Relaxed structures from a DFT study of the midpoint of the slip by 1/3[1-100] on (0001) in a random hcp Ru0.833W0.167 alloy

They can include metastable forms and reference structures, such as a clean host or a free molecule. Learned potentials proposed many of the starting structures, and made any amorphous part.

The alloy (Ru60W12), relaxed in r2SCAN with the slip held at 50% of its length:
72
Lattice="8.1829 -4.7244 0 0 9.4487 0 0.6819 0.3937 13.046" pbc="T T T"
W 4.137 5.518 1.03
Ru 5.463 -1.57 1.077
Ru 8.164 -1.578 1.105
Ru 1.38 0.795 1.097
Ru 4.088 0.791 1.061
Ru 6.807 0.769 1.066
Ru 2.721 3.145 1.117
Ru 8.143 3.137 1.089
Ru 5.449 3.166 1.066
Ru 1.337 5.503 1.114
Ru 6.831 5.508 1.066
W 2.658 7.894 1.109
W 4.122 -0.813 3.208
Ru 6.83 -0.78 3.215
Ru 2.724 1.575 3.249
W 5.492 1.616 3.241
Ru 8.193 1.59 3.224
Ru 1.361 3.937 3.231
Ru 4.069 3.938 3.245
Ru 6.819 3.941 3.216
Ru 2.737 6.283 3.246
Ru 5.469 6.278 3.224
Ru 1.32 8.689 3.242
Ru 8.191 -3.143 3.253
Ru 8.179 -1.567 5.383
Ru 1.366 0.8 5.427
Ru 4.083 0.807 5.402
Ru 6.82 0.791 5.416
Ru 8.174 3.139 5.42
Ru 2.722 3.154 5.413
Ru 5.456 3.16 5.407
Ru 1.336 5.508 5.426
Ru 4.091 5.523 5.372
Ru 6.82 5.493 5.41
W 2.669 7.873 5.358
W 5.503 -1.587 5.472
Ru 8.179 -3.157 7.542
Ru 5.451 1.576 7.535
W 4.125 3.903 7.509
Ru 4.092 -0.792 7.568
Ru 6.845 -0.784 7.559
Ru 2.713 1.578 7.564
Ru 8.178 1.591 7.564
Ru 1.378 3.93 7.559
Ru 6.852 3.939 7.559
W 2.691 6.28 7.649
Ru 5.456 6.29 7.564
Ru 1.383 8.658 7.571
Ru 5.506 -1.553 9.648
Ru 8.209 -1.613 9.633
Ru 4.094 0.829 9.646
Ru 6.807 5.487 9.643
W 1.275 0.74 9.745
Ru 6.777 0.777 9.659
Ru 5.474 3.128 9.661
Ru 8.225 3.151 9.717
Ru 1.313 5.508 9.712
Ru 4.082 5.5 9.74
Ru 2.779 7.872 9.723
W 2.743 3.212 9.815
W 4.747 -0.384 11.875
W 7.601 -0.384 11.909
Ru 6.188 -2.789 11.962
Ru 2.07 -0.391 12.04
Ru 3.377 1.952 12.009
Ru 6.135 1.978 12.025
Ru 4.782 4.3 11.985
Ru 7.455 4.36 11.977
Ru 0.699 6.703 12.03
Ru 3.381 6.676 12.003
Ru 0.695 1.985 12.056
Ru 2.015 4.361 12.086

The alloy (Ru60W12), relaxed in r2SCAN with the slip held at 50% of its length:
72
Lattice="8.1811 -4.7234 0 0 9.4467 0 -0.6818 -0.3936 13.039" pbc="T T T"
Ru 0.747 0.383 1.231
Ru 6.185 5.086 1.241
Ru 2.078 7.471 1.207
W 4.691 -1.97 1.271
W 7.54 -2.01 1.261
Ru 6.055 0.404 1.265
Ru 3.406 0.452 1.315
Ru 4.785 2.71 1.311
Ru 7.438 2.734 1.257
Ru 2.054 2.765 1.255
Ru 3.394 5.13 1.275
Ru 0.693 5.15 1.25
W 7.493 1.114 3.347
W 0.701 8.265 3.298
Ru 7.5 -3.56 3.37
Ru 3.421 -1.159 3.394
Ru 6.119 -1.198 3.402
Ru 2.029 1.171 3.406
Ru 4.757 1.186 3.415
Ru 3.399 3.546 3.397
Ru 0.709 3.553 3.407
Ru 6.128 3.553 3.39
Ru 2.047 5.925 3.38
Ru 4.788 5.888 3.389
Ru 4.767 -1.99 5.529
W 7.524 -1.919 5.477
Ru 4.791 2.792 5.507
Ru 7.492 2.753 5.53
Ru 3.405 5.122 5.512
W 0.702 0.376 5.606
Ru 3.425 0.375 5.557
Ru 6.149 0.396 5.569
Ru 2.055 2.752 5.552
Ru 0.703 5.146 5.552
Ru 6.131 5.104 5.556
Ru 2.052 7.495 5.551
W 4.743 1.249 7.648
Ru 7.481 -3.525 7.712
Ru 3.405 -1.172 7.687
Ru 2.033 1.204 7.719
Ru 7.528 1.178 7.697
Ru 0.685 3.549 7.703
Ru 3.404 3.546 7.689
Ru 6.14 3.551 7.726
Ru 2.04 5.927 7.73
Ru 4.78 5.887 7.712
Ru 0.685 8.246 7.723
W 6.106 -1.207 7.791
Ru 0.667 0.383 9.845
Ru 7.493 2.754 9.828
Ru 3.389 5.122 9.829
Ru 4.755 -1.988 9.883
Ru 7.509 -1.986 9.877
Ru 6.132 0.405 9.867
W 2.055 2.777 9.917
Ru 4.759 2.775 9.867
Ru 0.689 5.106 9.854
Ru 6.12 5.111 9.862
Ru 2.037 7.471 9.864
W 3.45 0.34 9.959
Ru 6.175 3.517 11.933
Ru 0.646 8.282 11.949
Ru 7.478 -3.592 11.964
W 6.156 -1.086 11.988
Ru 2.003 1.143 12.008
Ru 7.532 1.185 11.982
Ru 4.772 1.25 11.994
Ru 0.675 3.546 12.032
Ru 3.451 3.559 12.013
W 4.788 5.843 12.012
Ru 2.053 5.87 11.961
Ru 3.351 -1.169 12.051

The alloy (Ru60W12), relaxed in r2SCAN with the slip held at 50% of its length:
72
Lattice="8.1811 -4.7234 0 0 9.4467 0 0 -0.7872 13.06" pbc="T T T"
Ru 2.767 -1.597 1.038
Ru 6.804 0.688 1.048
Ru 4.117 0.841 1.045
Ru 6.806 -3.89 1.059
Ru 1.357 0.762 1.084
Ru 2.729 3.139 1.057
Ru 8.11 3.136 1.06
Ru 5.503 3.155 1.111
Ru 4.064 5.516 1.082
Ru 1.38 5.552 1.099
W 0.086 3.093 1.228
W 5.345 -1.538 1.276
W 1.396 7.884 3.235
Ru 8.18 -3.982 3.404
Ru 6.802 -1.541 3.424
Ru 2.721 0.726 3.404
W 8.167 0.745 3.374
Ru 5.404 0.797 3.422
Ru 6.808 3.148 3.417
Ru 1.421 3.168 3.423
Ru 4.101 3.18 3.406
Ru 5.448 5.491 3.409
Ru 4.08 -1.577 3.482
Ru 2.741 5.522 3.455
Ru 4.099 -0.006 5.544
W 0.023 2.394 5.459
Ru 2.745 2.351 5.54
Ru 5.475 2.383 5.507
Ru 4.093 4.732 5.544
Ru 6.807 4.705 5.529
Ru 1.365 4.761 5.542
Ru 5.472 -2.395 5.557
W 1.39 -0.014 5.572
Ru 6.845 0.011 5.555
Ru 8.177 2.377 5.552
Ru 2.706 7.104 5.552
W 5.415 0.854 7.635
Ru 4.099 3.151 7.644
Ru 8.155 -3.924 7.683
Ru 4.078 -1.576 7.657
Ru 2.713 0.812 7.722
Ru 6.829 3.146 7.698
Ru 1.365 3.157 7.661
Ru 0.033 5.519 7.691
Ru 2.715 5.534 7.701
Ru 5.467 5.482 7.686
Ru 1.36 7.864 7.707
W 6.801 -1.587 7.779
Ru 4.076 4.732 9.834
Ru 5.433 -2.381 9.85
W 4.112 -0.061 9.922
Ru 1.343 -0.01 9.857
Ru 6.806 0.018 9.859
Ru 0.029 2.338 9.859
W 2.734 2.411 9.884
Ru 5.452 2.379 9.875
Ru 8.164 2.367 9.895
Ru 1.37 4.714 9.856
Ru 6.816 4.69 9.862
Ru 2.722 7.077 9.856
W 6.834 -1.555 11.929
Ru 8.173 -3.939 11.993
Ru 4.101 -1.567 12.035
Ru 2.696 0.795 12.012
Ru 5.449 0.809 12.022
Ru 4.098 3.15 12.034
Ru 6.815 3.147 12.032
Ru 1.344 3.163 12.048
Ru 0.015 5.499 12.03
Ru 2.736 5.517 12.008
W 5.453 5.455 11.994
Ru 1.367 7.873 12.002

The alloy (Ru60W12), relaxed in r2SCAN with the slip held at 50% of its length:
72
Lattice="8.1811 -4.7234 0 0 9.4467 0 0.6818 -0.3936 13.0552" pbc="T T T"
Ru 6.81 -3.93 1.11
Ru 1.368 0.779 1.083
Ru 4.099 0.793 1.097
Ru 6.809 0.759 1.099
Ru 2.744 3.137 1.088
Ru 8.175 3.14 1.101
Ru 5.469 3.151 1.132
Ru 1.366 5.534 1.104
Ru 4.061 5.52 1.137
Ru 2.731 7.863 1.091
W 5.396 -1.583 1.244
W 8.219 -1.584 1.204
Ru 8.19 -3.211 3.249
W 1.362 -0.785 3.194
Ru 2.717 1.577 3.209
Ru 5.446 1.552 3.234
Ru 4.116 3.928 3.245
Ru 6.852 3.948 3.236
Ru 1.446 3.976 3.225
Ru 2.689 6.3 3.233
Ru 6.81 -0.784 3.304
Ru 4.079 -0.719 3.271
W 8.112 1.517 3.267
Ru 5.45 6.263 3.264
W 0.674 2.809 5.387
Ru 6.123 2.812 5.509
Ru 3.392 -1.953 5.567
Ru 6.128 -1.987 5.57
Ru 7.572 0.347 5.631
W 2.115 0.366 5.561
Ru 4.799 0.395 5.558
Ru 3.378 2.772 5.556
Ru 4.785 5.122 5.589
Ru 7.499 5.087 5.584
Ru 2.08 5.167 5.583
Ru 0.652 7.466 5.568
W 6.106 1.24 7.613
Ru 4.762 -1.164 7.664
Ru 0.655 1.2 7.682
Ru 3.386 1.205 7.685
Ru 2.031 3.546 7.662
Ru 4.769 3.538 7.669
Ru 7.501 3.537 7.676
Ru 0.726 5.909 7.705
Ru 3.412 5.922 7.694
Ru 6.161 5.883 7.686
Ru 2.037 8.264 7.704
W 7.483 -1.202 7.765
Ru 6.117 -1.991 9.844
Ru 2.02 0.389 9.82
Ru 7.485 0.419 9.833
Ru 6.129 2.765 9.849
Ru 2.054 5.104 9.833
Ru 4.761 5.124 9.802
Ru 7.503 5.081 9.836
Ru 3.397 7.475 9.824
W 4.788 0.333 9.916
Ru 0.711 2.734 9.86
W 3.419 2.802 9.852
Ru 0.672 7.482 9.856
W 7.515 -1.14 11.89
Ru 2.058 -1.167 12.017
Ru 4.771 -1.191 12.043
Ru 0.668 1.181 12.007
Ru 3.393 1.172 11.984
Ru 6.123 1.2 12.024
Ru 7.491 3.529 12.023
Ru 2.043 3.56 12.036
W 6.134 5.839 11.991
Ru 0.701 5.89 12.036
Ru 3.4 5.917 11.992
Ru 4.785 3.555 12.055

The alloy (Ru60W12), relaxed in r2SCAN with the slip held at 50% of its length:
72
Lattice="8.1811 -4.7234 0 0 9.4467 0 -0.6818 0.3936 13.0454" pbc="T T T"
Ru 1.364 0.784 1.104
Ru 4.103 0.806 1.107
Ru 6.811 0.778 1.088
Ru 2.728 3.134 1.079
Ru 1.369 5.538 1.111
Ru 4.068 5.514 1.132
Ru 6.829 5.501 1.113
Ru -0.014 7.864 1.082
Ru 2.724 7.856 1.103
W 5.401 -1.581 1.202
W 0.034 3.129 1.186
Ru 5.468 3.149 1.151
W 1.37 -0.787 3.235
Ru 5.454 1.587 3.248
Ru 4.085 3.931 3.247
Ru 4.087 -0.765 3.256
Ru 6.802 -0.771 3.277
Ru 2.708 1.547 3.273
Ru 0.011 1.564 3.304
Ru 1.39 3.932 3.271
Ru 6.816 3.95 3.254
W -0.005 6.241 3.318
Ru 2.735 6.303 3.258
Ru 5.457 6.274 3.268
Ru 4.095 0.751 5.347
Ru 5.469 3.227 5.336
Ru 5.425 -1.595 5.382
Ru 2.721 -1.543 5.366
Ru 2.732 3.146 5.394
W 0.02 3.208 5.389
Ru 1.408 5.543 5.378
Ru 4.104 5.49 5.375
Ru 6.787 5.465 5.374
Ru -0.022 7.88 5.398
Ru 6.834 0.802 5.516
W 1.442 0.749 5.579
W 4.727 2.076 7.516
Ru 7.484 -2.753 7.63
Ru 3.403 -0.421 7.673
W 6.106 -0.436 7.702
Ru 3.412 4.32 7.705
Ru 6.174 4.32 7.738
Ru 0.678 4.371 7.683
Ru 4.772 6.632 7.723
Ru 2.011 6.734 7.707
Ru 2.054 2.014 7.778
Ru 7.533 2.019 7.77
Ru 0.676 9.004 7.78
Ru 6.15 -3.549 9.82
Ru 4.766 -1.204 9.824
Ru 7.516 -1.209 9.84
Ru 0.657 1.176 9.848
Ru 6.111 1.192 9.802
Ru 4.769 3.539 9.839
W 2.042 3.583 9.835
Ru 0.678 5.898 9.838
Ru 3.384 5.912 9.809
W 3.456 1.125 9.851
Ru 7.484 3.545 9.878
Ru 2.043 8.265 9.85
W 6.162 -0.352 11.878
Ru 7.488 -2.757 11.973
Ru 0.698 -0.379 11.988
Ru 3.404 -0.389 12.01
Ru 2.038 1.954 11.98
Ru 4.76 1.99 11.993
Ru 7.507 1.951 12.022
Ru 0.68 4.344 12.016
Ru 3.424 4.332 12.002
Ru 6.117 4.323 11.994
W 4.766 6.629 11.952
Ru 2.037 6.7 11.959

The alloy (Ru60W12), relaxed in r2SCAN with the slip held at 50% of its length:
72
Lattice="8.1811 -4.7234 0 0 9.4467 0 0 0.7872 13.0504" pbc="T T T"
Ru 1.366 0.789 1.082
Ru 4.103 0.804 1.084
Ru 6.817 0.766 1.053
Ru 2.735 3.135 1.054
Ru 8.164 3.142 1.067
Ru 5.468 3.159 1.105
Ru 1.373 5.537 1.076
Ru 4.069 5.511 1.094
Ru 6.81 5.5 1.093
Ru 2.727 7.856 1.069
W 5.392 -1.592 1.201
W 0.043 3.143 1.18
W 8.171 1.524 3.241
W 1.387 8.66 3.202
Ru 8.179 -3.18 3.272
Ru 6.796 -0.776 3.265
Ru 4.093 -0.749 3.278
Ru 2.716 1.55 3.256
Ru 5.439 1.585 3.264
Ru 1.399 3.944 3.262
Ru 4.087 3.929 3.268
Ru 6.812 3.953 3.272
Ru 2.733 6.307 3.279
Ru 5.458 6.26 3.276
Ru 5.458 -1.593 5.428
Ru 4.102 0.78 5.421
Ru 6.821 0.797 5.44
Ru 2.75 3.135 5.413
W 0.024 3.196 5.356
Ru 5.473 3.18 5.369
Ru 8.166 3.155 5.423
Ru 1.37 5.541 5.41
Ru 4.085 5.505 5.415
Ru 6.809 5.499 5.437
Ru 2.739 7.889 5.415
W 1.399 0.764 5.522
Ru 8.148 -3.086 7.547
Ru 4.065 -0.771 7.536
W 5.44 1.615 7.494
Ru 4.106 3.922 7.531
Ru 1.362 3.954 7.476
Ru 0.05 6.299 7.503
Ru 2.712 6.316 7.532
Ru 5.455 6.297 7.532
Ru 2.702 1.634 7.605
Ru 6.826 3.949 7.569
Ru 1.363 8.602 7.576
W 6.801 -0.849 7.674
Ru 6.836 1.587 9.787
W 2.7 4.029 9.789
Ru 4.085 6.285 9.821
Ru 6.834 -3.208 9.86
Ru 2.739 -0.786 9.879
Ru 5.403 -0.754 9.86
Ru 1.326 1.53 9.88
W 4.085 1.552 9.9
Ru 0.03 3.877 9.868
Ru 5.481 3.926 9.87
Ru 8.154 3.965 9.897
Ru 1.381 6.268 9.854
W 5.45 -2.41 11.938
W 6.829 0.054 11.858
Ru 8.162 -2.364 11.981
Ru 1.372 0.003 11.992
Ru 4.103 0.002 12.037
Ru 2.718 2.355 11.976
Ru 5.448 2.383 11.996
Ru 1.358 4.722 12.006
Ru 4.094 4.72 11.988
Ru 6.799 4.716 12.005
Ru 0.013 7.075 11.991
Ru 2.734 7.09 11.962

The alloy (Ru60W12), relaxed in r2SCAN with the slip held at 50% of its length:
72
Lattice="8.1811 -4.7234 0 0 9.4467 0 0.6818 0.3936 13.0578" pbc="T T T"
W 8.207 -1.592 1.108
Ru 1.366 0.788 1.07
Ru 4.117 0.812 1.102
Ru 6.811 0.77 1.051
Ru 2.74 3.134 1.081
Ru 8.174 3.148 1.089
Ru 5.461 3.154 1.081
Ru 1.37 5.542 1.084
Ru 4.064 5.509 1.101
Ru 6.807 5.508 1.075
Ru 2.729 7.852 1.063
W 5.401 -1.598 1.181
Ru 8.181 -3.177 3.245
W 8.164 1.517 3.219
Ru 2.719 1.56 3.229
Ru 5.445 1.587 3.248
Ru 1.395 3.943 3.234
Ru 4.088 3.936 3.232
Ru 6.811 3.952 3.241
Ru 5.457 6.26 3.242
W 1.389 8.657 3.179
Ru 4.092 -0.754 3.252
Ru 6.794 -0.78 3.262
Ru 2.736 6.308 3.259
W 8.209 -1.531 5.323
Ru 5.447 -1.596 5.409
Ru 4.11 0.777 5.405
Ru 6.829 0.799 5.441
Ru 2.741 3.143 5.415
Ru 8.174 3.147 5.427
Ru 5.471 3.178 5.368
Ru 1.372 5.54 5.416
Ru 4.083 5.513 5.425
Ru 6.808 5.494 5.428
Ru 2.737 7.885 5.432
W 1.396 0.775 5.475
W 5.405 1.632 7.508
Ru 1.368 3.949 7.543
Ru 4.089 3.945 7.545
Ru 5.459 6.282 7.549
Ru 8.154 -3.142 7.557
Ru 4.091 -0.77 7.559
W 6.789 -0.82 7.638
Ru 2.729 1.615 7.593
Ru 8.219 1.586 7.559
Ru 6.828 3.932 7.562
Ru 2.721 6.295 7.58
Ru 1.359 8.652 7.575
Ru 6.777 0.84 9.634
Ru 5.425 -1.562 9.712
Ru 8.223 -1.605 9.67
Ru 1.371 0.797 9.674
Ru 5.442 3.14 9.667
Ru 8.169 3.187 9.709
Ru 1.378 5.482 9.69
Ru 4.077 5.54 9.678
Ru 6.838 5.454 9.687
Ru 2.72 7.834 9.664
W 2.743 3.216 9.755
W 4.073 0.67 9.858
W 7.532 -0.303 11.793
W 6.146 6.607 11.927
Ru 2.053 -0.374 12.016
Ru 3.379 1.949 12.03
Ru 0.655 1.956 12.011
Ru 6.092 1.985 12.01
Ru 4.786 4.348 12.023
Ru 7.482 4.302 12.04
Ru 0.687 6.663 12.024
Ru 3.403 6.709 11.995
Ru 4.834 -0.404 12.108
Ru 2.031 4.355 12.071
